Relaxed structures from a DFT study of these cases:
- an O vacancy with 2 N in place of 2 O beside it near the interface of amorphous Al2O3 on amorphous InGaZnO4
- an O vacancy near the interface of amorphous Al2O3 on amorphous InGaZnO4

They can include metastable forms and reference structures, such as a clean host or a free molecule. Learned potentials proposed many of the starting structures, and made any amorphous part.

A periodic cell (Al52Ga20In20N2O155Zn20, charge +4), relaxed in r2SCAN:
269
Lattice="11 0 0 0 11 0 0 0 25.6374" pbc="T T T"
O 7.377 9.298 0.116
Ga 8.513 3.657 0.182
In 2.717 3.836 0.59
O 5.83 7.111 0.714
O 0.906 7.509 0.696
Zn 3.464 0.422 0.784
Zn 6.379 10.712 0.822
Ga 5.717 5.212 1.103
O 8.986 5.277 1.06
In 3.754 7.497 1.069
O 5.589 3.154 1.174
O 0.204 0.282 1.335
O 3.845 5.394 1.289
In 8.914 8.791 1.379
O 9.372 2.611 1.502
Zn 1.197 9.354 1.516
O 3.11 9.511 1.499
Zn 0.288 2.505 1.592
In 10.909 5.894 1.585
O 2.628 2.041 1.723
O 5.171 0.255 2.185
O 1.04 4.237 2.186
O 8.54 10.443 2.516
Ga 5.709 2.005 2.551
O 9.447 7.306 2.712
Ga 10.243 0.045 2.925
O 6.343 5.447 2.893
Zn 8.306 5.581 2.978
O 4.266 7.588 3.122
O 0.287 9.483 3.334
Zn 8.916 2.696 3.403
O 7.215 1.807 3.516
O 0.967 6.564 3.498
In 4.064 9.744 3.5
Ga 2.757 1.923 3.58
O 4.527 2.558 3.9
Zn 4.983 4.598 4.04
Ga 1.364 4.728 3.999
Ga 10.667 7.821 4.03
O 2.696 0.205 4.102
O 9.308 4.413 4.188
O 10.119 1.25 4.27
Zn 2.836 6.991 4.296
O 5.953 9.347 4.277
In 7.35 10.835 4.28
In 6.013 7.276 4.372
O 1.552 2.909 4.526
O 3.182 5.09 4.559
Zn 1.403 10.03 5
O 7.855 6.784 5.145
O 2.821 8.71 5.115
O 6.163 4.067 5.519
Ga 5.511 2.351 5.619
O 8.742 9.974 5.556
Zn 0.041 3.089 5.841
O 10.686 8.092 5.789
O 6.476 0.862 5.915
O 0.849 4.981 5.88
In 8.29 4.805 5.979
O 4.954 6.788 6.144
In 9.744 0.573 6.383
In 2.716 4.076 6.497
O 3.945 2.287 6.622
O 9.355 2.681 6.644
In 8.671 8.152 6.684
O 0.805 10.764 6.722
Zn 0.304 6.549 6.87
In 3.814 8.302 6.963
Zn 2.551 0.936 7.2
O 1.315 2.634 7.343
O 4.099 10.395 7.302
Zn 5.645 5.448 7.444
O 9.44 6.234 7.408
O 1.727 7.717 7.67
In 6.353 10.822 7.698
O 7.374 4.476 7.832
O 7.026 8.815 7.824
O 4.016 4.497 8.04
Ga 0.796 9.337 7.954
O 8.471 0.458 8.101
In 8.079 2.573 8.465
O 6.056 1.885 8.582
Ga 4.386 2.719 8.603
O 10.098 9.038 8.636
Zn 8.514 5.543 9.044
O 3.293 1.194 9.143
In 0.347 3.12 9.139
O 4.183 8.354 9.073
Ga 3.87 10.25 9.214
O 5.936 6.156 9.317
O 1.942 9.804 9.38
O 10.976 1.137 9.623
O 9.433 3.8 9.594
Zn 2.286 7.654 9.643
In 6.3 8.188 9.697
O 5.69 10.433 9.811
In 9.358 10.942 9.968
O 1.886 3.988 10.106
Zn 1.661 0.502 10.242
O 8.351 7.09 10.245
Ga 10.022 7.916 10.185
O 4.646 3.438 10.411
Ga 4.76 5.313 10.428
O 0.544 6.967 10.436
Zn 6.121 1.312 10.539
O 8.068 1.529 10.561
O 3.262 6.455 10.825
Ga 3.026 3.026 11.286
O 9.808 9.415 11.315
In 9.157 2.879 11.731
In 1.382 5.434 11.677
O 2.222 1.466 11.759
O 3.433 9.417 11.839
Zn 7.589 6.33 11.988
Ga 4.278 7.569 12.021
O 5.945 8.543 11.972
O 10.925 3.865 12.139
O 5.497 5.988 12.079
O 5.256 1.293 12.24
O 8.131 4.574 12.419
Zn 5.054 10.391 12.398
O 2.952 4.26 12.604
O 10.178 1.211 12.79
Ga 0.995 1.367 13.104
Ga 9.863 8.974 13.111
O 8.371 7.779 13.24
Ga 2.329 9.189 13.318
O 0.616 8.301 13.43
Zn 4.438 4.96 13.488
O 3.283 7.413 13.544
Ga 5.999 2.099 13.677
O 7.859 2.268 13.788
O 0.826 5.606 13.795
Ga 6.768 8.5 13.766
Al 0.014 4.077 13.89
O 1.546 10.816 13.907
O 5.923 3.888 14.102
Al 7.798 4.135 14.096
O 6.325 10.253 14.054
O 0.981 2.691 14.361
O 9.54 9.993 14.586
Al 0.773 7.053 14.706
In 9.378 1.125 14.792
O 9.523 3.999 14.869
O 7.509 5.647 15.078
O 3.183 9.329 15.106
O 5.791 7.682 15.232
Al 3.745 7.608 15.326
O 5.377 1.511 15.359
O 4.179 5.78 15.373
Al 6.264 0.008 15.646
O 10.301 7.305 15.615
Al 1.992 10.523 15.625
O 3.097 3.474 15.826
Al 5.878 5.751 15.86
O 2.06 6.895 15.9
Al 8.75 6.54 16.011
Al 1.407 2.62 16.113
Al 2.546 5.123 16.113
Al 9.882 9.037 16.054
O 7.902 0.392 16.214
O 2.235 1.085 16.292
O 0.524 9.735 16.349
Al 4.657 2.853 16.352
O 8.251 8.279 16.351
O 10.558 1.994 16.477
O 0.745 4.362 16.482
Al 9.879 3.7 16.714
O 5.791 4.178 16.829
O 5.63 9.843 16.8
Al 6.575 8.277 16.913
O 8.14 2.944 17.219
O 9.003 5.274 17.251
O 4.065 7.777 17.292
O 6.686 6.45 17.417
Al 7.35 4.452 17.642
Al 7.979 1.289 17.723
O 2.771 10.261 17.697
O 4.308 2.001 17.847
Al 4.248 9.435 17.788
O 2.682 5.287 17.899
Al 1.017 9.687 18.045
Al 2.667 1.142 18.104
O 1.561 2.609 18.13
Al 2.728 6.995 18.157
Al 1.175 4.402 18.471
O 10.208 9.156 18.501
O 6.54 0.686 18.587
O 1.418 8.071 18.601
Al 10.935 1.886 18.73
O 10.319 3.593 18.656
O 6.841 8.591 18.705
O 9.365 0.929 18.751
O 0.889 0.267 18.855
O 0.178 5.84 18.965
Al 7.284 6.882 19.134
Al 9.53 5.149 19.349
Al 10.727 7.535 19.283
Al 5.134 1.632 19.355
O 7.578 4.818 19.393
O 9.001 6.937 19.468
O 4.67 9.469 19.582
Al 6.472 10.134 19.63
Al 9.531 10.393 19.575
O 3.408 1 19.855
O 3.333 6.968 19.926
O 5.957 2.936 20.348
O 1.973 4.271 20.254
O 5.929 6.447 20.259
O 8.034 10.31 20.439
O 0.492 1.921 20.576
Al 4.989 7.902 20.649
Al 1.062 0.193 20.702
Al 6.204 4.721 20.742
O 2.231 9.791 20.735
O 5.654 0.452 20.833
Al 3.075 5.46 20.905
Al 3.876 10.603 20.874
O 0.335 7.578 20.988
O 10.504 10.402 21.003
Al 2.121 7.999 21.061
O 9.799 5 21.234
Al 1.406 3.095 21.427
O 6.275 8.813 21.481
Al 6.512 1.822 21.656
O 4.457 4.655 21.668
Al 0.294 5.942 21.913
O 3.777 8.257 21.935
Al 7.638 9.675 22.009
O 2.083 6.318 22.09
O 8.207 2.276 22.17
Al 8.832 3.977 22.32
O 7.239 4.815 22.268
O 2.716 2.418 22.482
O 1.108 0.232 22.572
O 0.668 4.152 22.633
O 3.948 10.957 22.689
O 9.115 9.121 22.761
Al 10.519 10.392 22.767
Al 4.149 3.378 22.891
O 7.073 0.06 23.1
O 5.618 2.404 23.072
Al 2.544 0.812 23.305
Al 4.201 7.851 23.547
O 10.884 6.774 23.564
Al 8.281 1.325 23.717
O 5.5 6.72 23.732
Al 5.359 10.806 23.733
Al 6.848 5.656 23.76
Al 9.447 7.76 23.803
O 9.889 0.698 23.912
O 9.405 3.983 24.058
O 7.926 7.036 24.238
Al 0.183 3.889 24.271
O 5.217 9.137 24.314
O 4.072 3.49 24.649
Al 1.307 6.786 24.725
O 2.913 7.475 24.657
N 10.864 9.764 24.672
O 2.168 0.439 24.954
Al 5.743 2.656 25.028
Al 6.463 7.964 24.958
O 7.539 2.123 25.075
O 6.714 4.556 25.15
Al 0.376 0.662 25.195
O 5.199 0.808 25.19
O 0.568 2.477 25.216
O 1.145 5.073 25.212
N 10.122 8.914 25.183

A periodic cell (Al52Ga20In20N2O155Zn20, charge +2, net moment 2 μB), relaxed in r2SCAN:
269
Lattice="11 0 0 0 11 0 0 0 25.6374" pbc="T T T"
Ga 8.376 3.615 0.141
O 7.481 9.467 0.17
In 2.569 3.976 0.494
O 5.817 7.108 0.648
Zn 3.474 0.599 0.704
Zn 6.799 0.142 0.799
O 5.736 3.151 1.146
O 9.305 5.098 1.124
Ga 5.711 5.22 1.073
In 3.735 7.548 1.09
O 1.543 7.821 1.09
O 0.142 0.191 1.186
In 9.229 9.068 1.164
O 3.868 5.381 1.31
O 9.12 2.482 1.523
In 0.061 6.356 1.51
O 3.352 9.827 1.528
Zn 10.696 3.461 1.58
Zn 1.432 9.694 1.645
O 2.858 2.197 1.664
O 1.086 4.555 2.183
O 5.703 0.297 2.407
O 8.622 10.59 2.433
Ga 5.794 2.134 2.612
O 9.508 7.505 2.655
O 6.426 5.495 2.843
Ga 10.291 0.263 2.859
Zn 8.417 5.729 2.928
O 4.325 7.704 3.104
O 0.329 9.711 3.397
Ga 2.791 2.086 3.487
Zn 8.906 2.804 3.511
In 4.204 9.899 3.49
O 0.951 6.756 3.624
O 7.199 2.065 3.769
O 4.559 2.709 3.892
Zn 4.983 4.727 3.999
Ga 1.364 4.909 4.022
Ga 10.647 8.05 4.047
O 2.805 0.376 4.074
O 9.375 4.533 4.183
Zn 2.832 7.163 4.233
In 7.291 10.923 4.166
O 10.198 1.408 4.255
In 6.04 7.337 4.354
O 1.602 3.064 4.462
O 5.947 9.396 4.5
O 3.196 5.255 4.574
Zn 1.506 10.232 4.97
O 7.902 6.863 5.084
O 2.876 8.866 5.087
O 8.726 10.052 5.435
O 6.148 4.221 5.535
Ga 5.594 2.453 5.57
Zn 0.084 3.114 5.771
O 10.656 8.206 5.831
O 6.47 0.911 5.909
O 0.86 5.034 5.91
In 8.311 4.899 5.961
O 5.012 6.86 6.148
In 9.731 0.617 6.31
In 2.754 4.14 6.463
O 4.012 2.371 6.607
O 9.401 2.724 6.624
In 8.646 8.241 6.637
O 0.806 10.839 6.697
Zn 0.283 6.614 6.83
In 3.839 8.365 6.913
Zn 2.603 1.003 7.167
O 1.357 2.664 7.286
O 4.094 10.458 7.29
Zn 5.658 5.465 7.402
O 9.418 6.303 7.386
O 1.739 7.762 7.616
In 6.336 10.867 7.666
O 7.399 4.491 7.809
O 7.047 8.874 7.832
Ga 0.797 9.376 7.881
O 8.48 0.482 8.042
O 4.018 4.551 8.058
In 8.093 2.588 8.429
O 6.069 1.917 8.594
Ga 4.398 2.756 8.586
O 10.11 9.081 8.62
Zn 8.527 5.555 9.023
O 4.181 8.386 9.033
O 3.291 1.234 9.133
In 0.349 3.119 9.07
Ga 3.859 10.281 9.191
O 5.94 6.176 9.287
O 1.935 9.828 9.338
O 10.972 1.154 9.613
O 9.446 3.805 9.563
Zn 2.283 7.672 9.589
In 6.288 8.207 9.681
O 5.676 10.455 9.79
In 9.367 10.923 9.895
O 1.88 3.971 10.071
Ga 10.021 7.922 10.146
Zn 1.655 0.514 10.228
O 8.355 7.091 10.227
O 4.631 3.447 10.406
Ga 4.739 5.323 10.369
O 0.536 6.954 10.368
Zn 6.123 1.316 10.537
O 8.076 1.499 10.525
O 3.245 6.463 10.775
Ga 3.007 3.017 11.276
O 9.8 9.412 11.282
In 1.344 5.409 11.622
In 9.165 2.82 11.709
O 2.222 1.443 11.765
O 3.391 9.406 11.841
O 5.913 8.546 11.94
O 5.485 5.979 12.034
Zn 7.575 6.293 11.963
Ga 4.256 7.56 11.989
O 10.956 3.744 12.092
O 5.238 1.274 12.229
O 8.155 4.54 12.388
Zn 5.015 10.378 12.39
O 2.923 4.273 12.58
O 10.167 1.165 12.811
Ga 0.987 1.322 13.115
Ga 9.827 8.953 13.073
O 8.327 7.77 13.191
Ga 2.303 9.152 13.335
O 0.579 8.277 13.404
Zn 4.423 4.962 13.464
O 3.288 7.375 13.515
Ga 5.961 2.069 13.688
O 0.66 5.591 13.663
O 7.821 2.212 13.767
Al 10.997 4.002 13.849
Ga 6.723 8.466 13.755
O 1.522 10.778 13.942
O 5.915 3.869 14.034
Al 7.788 4.091 14.059
O 6.272 10.219 14.054
O 1.024 2.667 14.345
Al 0.698 6.986 14.643
O 9.505 9.947 14.561
In 9.326 1.077 14.799
O 9.505 3.893 14.831
O 7.499 5.603 15.043
O 3.124 9.257 15.114
O 5.778 7.64 15.22
Al 3.686 7.537 15.328
O 5.348 1.474 15.37
O 4.172 5.725 15.37
O 10.246 7.243 15.583
Al 1.953 10.455 15.678
Al 6.213 10.952 15.66
Al 5.871 5.704 15.848
O 2.012 6.787 15.761
O 3.087 3.423 15.864
Al 8.698 6.487 16.042
Al 9.852 8.98 16.012
Al 1.402 2.555 16.114
Al 2.516 5.075 16.127
O 7.856 0.303 16.23
O 2.242 1.025 16.315
O 10.55 1.902 16.422
Al 4.624 2.78 16.411
O 8.234 8.244 16.365
O 0.464 9.684 16.395
O 0.72 4.285 16.455
Al 9.871 3.6 16.689
O 5.781 4.112 16.798
O 5.571 9.781 16.802
Al 6.553 8.24 16.925
O 8.11 2.806 17.213
O 8.961 5.16 17.211
O 4.002 7.707 17.282
O 6.678 6.409 17.385
Al 7.332 4.316 17.625
O 2.731 10.178 17.704
Al 7.944 1.159 17.774
Al 4.215 9.353 17.831
O 4.31 1.922 17.911
O 2.624 5.244 17.896
O 1.543 2.537 18.141
Al 0.981 9.584 18.105
Al 2.647 1.058 18.15
Al 2.779 6.916 18.313
Al 1.149 4.331 18.489
O 10.287 3.491 18.584
O 1.394 7.946 18.572
O 10.212 9.083 18.619
O 6.524 0.546 18.668
O 6.809 8.52 18.714
O 9.353 0.825 18.785
Al 10.917 1.808 18.765
O 0.877 0.192 18.901
O 0.126 5.736 18.971
Al 7.254 6.805 19.135
O 7.522 4.703 19.35
Al 9.478 5.024 19.313
Al 10.718 7.437 19.304
Al 5.126 1.5 19.436
O 8.972 6.818 19.428
O 4.61 9.366 19.62
Al 9.522 10.312 19.68
Al 6.437 9.983 19.768
O 3.394 0.865 19.892
O 3.514 6.784 19.922
O 1.885 4.249 20.29
O 6.002 6.382 20.33
O 5.991 2.801 20.407
O 8.027 10.2 20.533
O 0.457 1.895 20.57
Al 6.18 4.625 20.747
Al 4.91 7.765 20.688
Al 1.008 0.17 20.763
O 5.612 0.339 20.924
Al 3.016 5.439 20.946
O 2.124 9.735 20.861
O 0.189 7.47 21.031
Al 3.807 10.452 20.957
O 9.77 4.707 21.105
O 10.475 10.349 21.123
Al 1.356 3.052 21.476
O 6.252 8.754 21.453
O 4.418 4.544 21.578
Al 6.522 1.693 21.738
Al 1.81 8.108 21.695
Al 0.189 5.767 21.809
O 3.717 8.243 21.985
O 1.98 6.273 22.107
Al 7.645 9.544 22.108
O 8.234 2.124 22.245
Al 8.806 3.854 22.327
O 7.232 4.71 22.267
O 2.744 2.415 22.448
O 1.066 0.346 22.596
O 0.635 4.077 22.688
O 3.9 10.895 22.797
Al 4.156 3.379 22.891
Al 10.677 10.171 22.892
O 9.11 9.067 22.981
O 5.611 2.365 23.119
O 7.078 10.987 23.147
Al 2.522 0.86 23.307
O 10.323 6.139 23.349
N 0.822 8.671 23.403
O 5.229 6.336 23.518
Al 4.28 7.743 23.55
Al 6.753 5.639 23.701
Al 8.381 1.173 23.778
Al 9.409 7.536 23.84
Al 5.356 10.724 23.785
O 9.298 3.809 24.09
O 9.998 0.502 24.178
O 7.728 7.074 24.185
O 5.386 9.013 24.218
Al 10.991 4.495 24.256
O 4.047 3.465 24.663
O 3.028 7.652 24.723
Al 1.273 7.45 24.884
O 2.043 0.738 24.969
Al 5.679 2.581 25.018
O 7.49 1.901 25.131
O 6.776 4.552 25.145
Al 6.608 8.117 25.134
O 5.159 0.754 25.235
O 1.072 5.599 25.232
Al 0.352 1.168 25.308
O 0.511 2.99 25.391
N 10.308 7.911 25.428

A periodic cell (Al52Ga20In20N2O155Zn20), relaxed in r2SCAN:
269
Lattice="11 0 0 0 11 0 0 0 25.6374" pbc="T T T"
Ga 8.375 3.596 0.168
O 7.474 9.519 0.202
In 2.557 4.103 0.455
O 5.868 7.155 0.615
Zn 3.461 0.671 0.685
Zn 6.81 0.19 0.788
Ga 5.771 5.283 1.044
O 5.842 3.203 1.148
In 3.778 7.583 1.073
O 1.636 7.871 1.147
O 9.229 4.996 1.206
In 9.191 9.01 1.21
O 0.254 0.317 1.256
O 3.931 5.41 1.343
In -0.001 6.427 1.423
O 2.92 2.302 1.634
O 9.193 2.387 1.579
Zn 10.709 3.489 1.579
Zn 1.424 9.727 1.642
O 3.362 9.933 1.559
O 1.044 4.666 2.175
O 5.757 0.343 2.437
O 8.639 10.592 2.479
Ga 5.805 2.179 2.604
Ga 10.284 0.344 2.84
O 9.445 7.489 2.797
O 6.442 5.564 2.857
Zn 8.437 5.719 2.951
O 4.358 7.768 3.099
Ga 2.814 2.137 3.439
O 0.307 9.762 3.427
Zn 8.896 2.826 3.49
In 4.224 9.962 3.489
O 0.96 6.828 3.676
O 7.169 2.143 3.83
O 4.573 2.772 3.877
Zn 4.97 4.787 3.947
Ga 1.357 4.985 4
O 2.851 0.461 4.135
Ga 10.638 8.095 4.083
Zn 2.829 7.233 4.174
In 7.321 10.957 4.184
O 10.175 1.434 4.32
O 9.355 4.511 4.276
O 1.608 3.119 4.378
In 6.052 7.388 4.358
O 5.949 9.453 4.541
O 3.195 5.309 4.563
Zn 1.513 10.284 4.93
O 2.885 8.918 5.083
O 7.87 6.915 5.186
Ga 5.666 2.498 5.519
O 6.133 4.295 5.534
O 8.721 10.065 5.491
Zn 0.087 3.07 5.646
O 0.853 5.015 5.901
O 10.66 8.224 5.888
O 6.542 0.968 5.951
In 8.277 4.975 5.99
O 5.012 6.888 6.146
In 9.76 0.596 6.376
In 2.773 4.135 6.399
O 4.082 2.388 6.577
In 8.652 8.266 6.695
O 0.818 10.819 6.691
Zn 0.276 6.585 6.811
O 9.616 2.673 6.864
In 3.819 8.365 6.899
Zn 2.666 0.99 7.084
O 1.431 2.616 7.174
O 4.112 10.459 7.286
Zn 5.632 5.46 7.373
O 9.42 6.301 7.433
O 1.742 7.731 7.612
In 6.322 10.867 7.668
O 7.392 4.455 7.813
Ga 0.779 9.335 7.832
O 7.034 8.88 7.87
O 3.99 4.555 8.043
O 8.441 0.453 8.079
In 8.072 2.561 8.463
Ga 4.384 2.75 8.547
O 6.05 1.905 8.628
O 10.096 9.069 8.618
In 0.263 3.085 8.846
Zn 8.51 5.524 9.044
O 4.16 8.382 9.024
O 3.273 1.227 9.1
Ga 3.833 10.278 9.187
O 5.917 6.157 9.269
O 1.911 9.816 9.309
O 10.921 1.156 9.557
O 9.425 3.795 9.598
Zn 2.26 7.672 9.584
In 6.253 8.19 9.684
O 5.635 10.446 9.819
In 9.342 10.911 9.919
O 1.747 3.921 10.002
Zn 1.61 0.534 10.145
Ga 9.99 7.907 10.136
O 8.326 7.073 10.234
Ga 4.695 5.302 10.331
O 4.563 3.431 10.375
O 0.507 6.948 10.367
Zn 6.089 1.31 10.551
O 8.05 1.483 10.556
O 3.209 6.44 10.752
Ga 2.91 3.003 11.193
O 9.777 9.39 11.286
In 1.271 5.365 11.581
O 2.186 1.408 11.719
In 9.182 2.812 11.689
O 3.374 9.367 11.833
O 5.894 8.507 11.941
O 5.45 5.941 12.008
Zn 7.539 6.266 11.961
Ga 4.229 7.52 11.979
O 10.952 3.71 12.134
O 5.219 1.243 12.245
O 8.138 4.514 12.376
Zn 5.003 10.345 12.364
O 2.877 4.251 12.515
O 10.154 1.125 12.796
Ga 0.977 1.286 13.094
Ga 9.812 8.927 13.079
O 8.31 7.748 13.185
Ga 2.293 9.123 13.333
Zn 4.379 4.906 13.436
O 0.564 8.256 13.405
O 3.274 7.343 13.509
Ga 5.943 2.04 13.699
O 0.64 5.576 13.651
O 7.801 2.183 13.778
Ga 6.707 8.442 13.757
Al 0.015 3.975 13.888
O 1.528 10.755 13.941
O 5.896 3.846 14.011
Al 7.778 4.059 14.047
O 6.265 10.197 14.049
O 1.04 2.619 14.334
Al 0.682 6.961 14.643
O 9.506 9.92 14.57
In 9.316 1.051 14.795
O 9.494 3.847 14.82
O 7.489 5.58 15.017
O 3.121 9.226 15.102
O 5.763 7.612 15.207
O 4.164 5.69 15.35
Al 3.679 7.504 15.324
O 5.342 1.446 15.386
O 10.232 7.216 15.59
O 2.006 6.756 15.743
Al 1.96 10.425 15.685
Al 6.208 10.921 15.662
Al 5.864 5.668 15.834
O 3.094 3.392 15.858
Al 8.675 6.461 16.043
Al 9.849 8.957 16.031
Al 1.41 2.518 16.108
Al 2.502 5.044 16.115
O 7.852 0.263 16.231
O 2.257 0.994 16.319
O 8.219 8.223 16.349
O 10.552 1.867 16.401
Al 4.614 2.743 16.438
O 0.717 4.251 16.383
O 0.469 9.655 16.395
Al 9.867 3.563 16.677
O 5.78 4.078 16.786
O 5.557 9.749 16.791
Al 6.542 8.214 16.923
O 8.102 2.753 17.21
O 8.937 5.108 17.176
O 4.002 7.675 17.272
O 6.673 6.387 17.362
Al 7.328 4.261 17.626
O 2.735 10.14 17.692
Al 7.936 1.109 17.787
Al 4.219 9.318 17.846
O 4.303 1.9 17.945
O 2.619 5.215 17.878
O 1.543 2.521 18.118
Al 0.99 9.553 18.114
Al 2.641 1.02 18.173
Al 2.794 6.882 18.327
Al 1.163 4.302 18.509
O 1.4 7.906 18.545
O 10.282 3.455 18.554
O 10.217 9.059 18.607
O 6.512 0.509 18.671
O 6.807 8.497 18.704
O 9.361 0.782 18.776
Al 10.916 1.78 18.758
O 0.892 0.178 18.882
O 0.114 5.697 18.887
Al 7.25 6.779 19.122
O 7.518 4.669 19.337
Al 9.479 4.992 19.297
Al 10.723 7.39 19.271
O 8.97 6.782 19.357
Al 5.118 1.455 19.481
O 4.609 9.329 19.62
Al 9.531 10.277 19.7
Al 6.434 9.946 19.802
O 3.386 0.799 19.91
O 3.557 6.738 19.91
O 1.895 4.238 20.284
O 6.028 6.364 20.335
O 5.989 2.776 20.433
O 0.468 1.897 20.535
O 8.033 10.188 20.54
Al 4.919 7.735 20.713
Al 1.008 0.165 20.766
Al 6.191 4.608 20.772
O 5.617 0.316 20.934
O 2.075 9.7 20.86
Al 3.003 5.449 20.967
O 0.134 7.404 20.983
Al 3.768 10.349 20.998
O 9.783 4.681 21.072
O 10.486 10.337 21.132
O 6.276 8.752 21.433
Al 1.351 3.044 21.481
O 4.424 4.564 21.591
Al 6.545 1.66 21.771
Al 0.158 5.77 21.833
Al 1.648 8.141 21.833
O 3.732 8.297 21.973
O 1.958 6.282 22.099
Al 7.651 9.561 22.14
O 8.258 2.147 22.244
O 7.265 4.729 22.268
O 2.763 2.442 22.444
Al 8.84 3.877 22.352
O 1.062 0.409 22.568
O 0.618 4.06 22.687
O 3.897 10.911 22.81
Al 4.171 3.4 22.899
Al 10.739 10.134 22.933
O 7.069 0.065 23.124
O 5.622 2.383 23.128
O 9.084 9.178 23.059
Al 2.518 0.882 23.294
O 10.238 6.058 23.352
N 0.712 8.623 23.412
O 5.313 6.432 23.471
Al 4.306 7.804 23.547
Al 6.848 5.736 23.681
Al 8.437 1.217 23.786
Al 5.36 10.783 23.796
Al 9.674 7.663 23.875
O 9.315 3.748 24.123
O 10.039 0.565 24.224
O 7.834 7.155 24.15
O 5.432 9.071 24.201
Al 10.991 4.54 24.258
O 4.074 3.527 24.669
O 3.071 7.682 24.734
Al 1.266 7.689 24.908
O 2.057 0.805 24.956
Al 5.704 2.643 25.013
O 7.509 1.919 25.147
O 6.793 4.594 25.108
Al 6.684 8.155 25.084
O 5.168 0.814 25.249
O 1.106 5.638 25.211
Al 0.373 1.225 25.33
O 0.534 3.044 25.415
N 10.317 7.852 25.612
